Relaxed structures from a DFT study of C on Si's site next to Sn on Si's site in SiO2 (P3221)

They can include metastable forms, forms that only their symmetry keeps from distorting, and reference structures, such as a clean host or a free molecule. Many lattices were held, and may come from another functional. Learned potentials proposed many of the starting structures, and made any amorphous part.

A supercell with the defect (1 C, 96 O, 46 Si and 1 Sn atoms), relaxed in r2SCAN:
144
Lattice="-12.2981 4.2602 0 -2.4596 -12.7805 0 7.3788 4.2602 10.8321" pbc="T T T"
Si -3.622 -6.252 0.02
Si -11.006 -1.956 0.001
Si -6.074 -1.986 0.01
C -13.609 -6.157 0.079
Si -8.48 2.238 0.098
O -12.242 -6.131 0.388
O -4.529 -10.24 0.552
O -9.532 -1.735 0.618
O -4.605 -1.738 0.633
O -11.938 2.45 0.619
O -7.227 -6.041 0.75
O -2.206 -5.974 0.733
O -6.982 2.378 0.67
O -9.785 -6.693 1.034
O -4.702 -6.75 1.113
O -2.128 -2.522 1.147
O -1.999 -10.791 1.23
O -7.075 -2.504 1.172
O -12.014 -2.408 1.183
O -9.479 1.671 1.241
O -4.5 1.728 1.191
Si -11.246 -6.461 1.671
Si -3.546 -10.666 1.757
Si -6.126 -6.515 1.83
Si -8.547 -2.262 1.788
Si -3.58 -2.223 1.789
Si -5.973 1.903 1.833
Si -10.958 1.957 1.823
Si -1.168 -6.474 1.863
O -9.111 -3.642 2.4
O -1.568 0.707 2.389
O -6.585 -7.906 2.505
O -1.67 -7.853 2.52
O -11.657 -7.799 2.46
O -4.136 -3.573 2.471
O -6.508 0.525 2.481
O -11.511 0.585 2.457
O -11.161 -5.243 2.745
O -3.594 -9.571 2.94
O -3.456 -1.059 2.903
O -5.998 -5.37 2.963
O -1.1 -5.377 3.048
O -8.481 -1.152 2.962
O 1.379 -1.173 2.982
O -5.947 3.027 2.989
Si -10.125 -4.251 3.505
Si -2.523 0.087 3.547
Si -7.541 -8.559 3.632
Si -2.64 -8.479 3.649
Si -5.075 -4.221 3.615
Si -7.542 -0.013 3.608
Si -10.021 4.257 3.644
Si -0.138 -4.24 3.655
O -8.567 -7.459 4.207
O -10.95 -3.07 4.235
O -8.471 1.168 4.196
O -3.477 1.208 4.212
O -3.583 -7.358 4.322
O -6.029 -3.092 4.269
O -1.051 -3.059 4.26
O 1.315 1.079 4.354
O -9.241 -4.989 4.639
O -1.583 -0.528 4.709
O -1.725 -9.164 4.789
O -4.13 -4.834 4.771
O 0.805 -4.84 4.827
O -6.691 -0.611 4.842
O -9.008 3.643 4.757
O -4.177 3.654 4.842
Si -8.626 -6.305 5.333
Si 1.315 -6.247 5.438
Si -6.08 -1.975 5.435
Si -1.104 -1.907 5.389
Si -8.524 2.24 5.409
Si -3.609 2.266 5.431
Si -3.652 -6.209 5.46
Si 1.272 2.255 5.461
O -7.143 -6.041 5.923
O -4.599 -1.657 5.988
O -2.186 -5.999 6.101
O -9.517 -1.781 6.096
O 0.346 -1.699 6.055
O -7.074 2.362 6.106
O 2.746 2.523 6.063
O -2.157 2.553 6.072
O 0.292 -6.755 6.584
O -4.689 -6.647 6.625
O -7.023 -2.503 6.649
O 2.755 -2.516 6.564
O -2.122 -2.356 6.554
O -4.597 1.686 6.579
O -7.101 6.003 6.563
O 0.295 1.801 6.664
Si -6.21 -6.529 7.16
Si -1.165 -6.519 7.239
Si 1.307 -2.259 7.226
Si -3.602 -2.176 7.153
Si 3.748 2 7.22
Si -8.504 -2.267 7.265
Si -6.048 1.889 7.268
Si -1.182 2.048 7.256
O -4.112 -3.6 7.702
O -4.229 4.813 7.732
O 3.213 0.614 7.845
O -1.691 -7.907 7.874
O -9.023 -3.67 7.866
O 0.753 -3.636 7.861
O -1.739 0.663 7.858
O -6.481 0.508 8
O -6.358 -5.491 8.391
O -1.09 -5.414 8.414
O 3.87 -5.426 8.45
O 1.377 -1.163 8.414
O -3.591 -1.113 8.374
O -6.009 3.036 8.411
O 3.847 3.103 8.397
O -1.142 3.16 8.428
Si 2.339 -8.541 9.033
Si -0.163 -4.256 9.043
Si -2.658 0.031 9.023
Si 2.304 0.002 9.031
Si -5.087 4.233 8.976
Si -0.177 4.293 9.052
Sn -5.254 -4.118 9.165
Si -7.467 -0.076 9.154
O -6.012 5.377 9.638
O 1.41 -7.378 9.658
O -1.107 -3.12 9.686
O 3.916 -3.134 9.719
O -3.6 1.148 9.702
O 1.376 1.151 9.68
O -1.09 5.473 9.674
O -6.492 -2.802 9.892
O -1.679 -0.588 10.147
O -4.104 3.679 10.139
O 0.781 -4.879 10.202
O 3.262 -0.614 10.176
O 5.734 3.623 10.199
O 0.754 3.656 10.214
O -4.058 -4.814 10.497
O -6.634 -0.639 10.466
Si 1.359 -6.254 10.816
Si -1.255 -1.986 10.827
Si 6.262 2.226 10.814
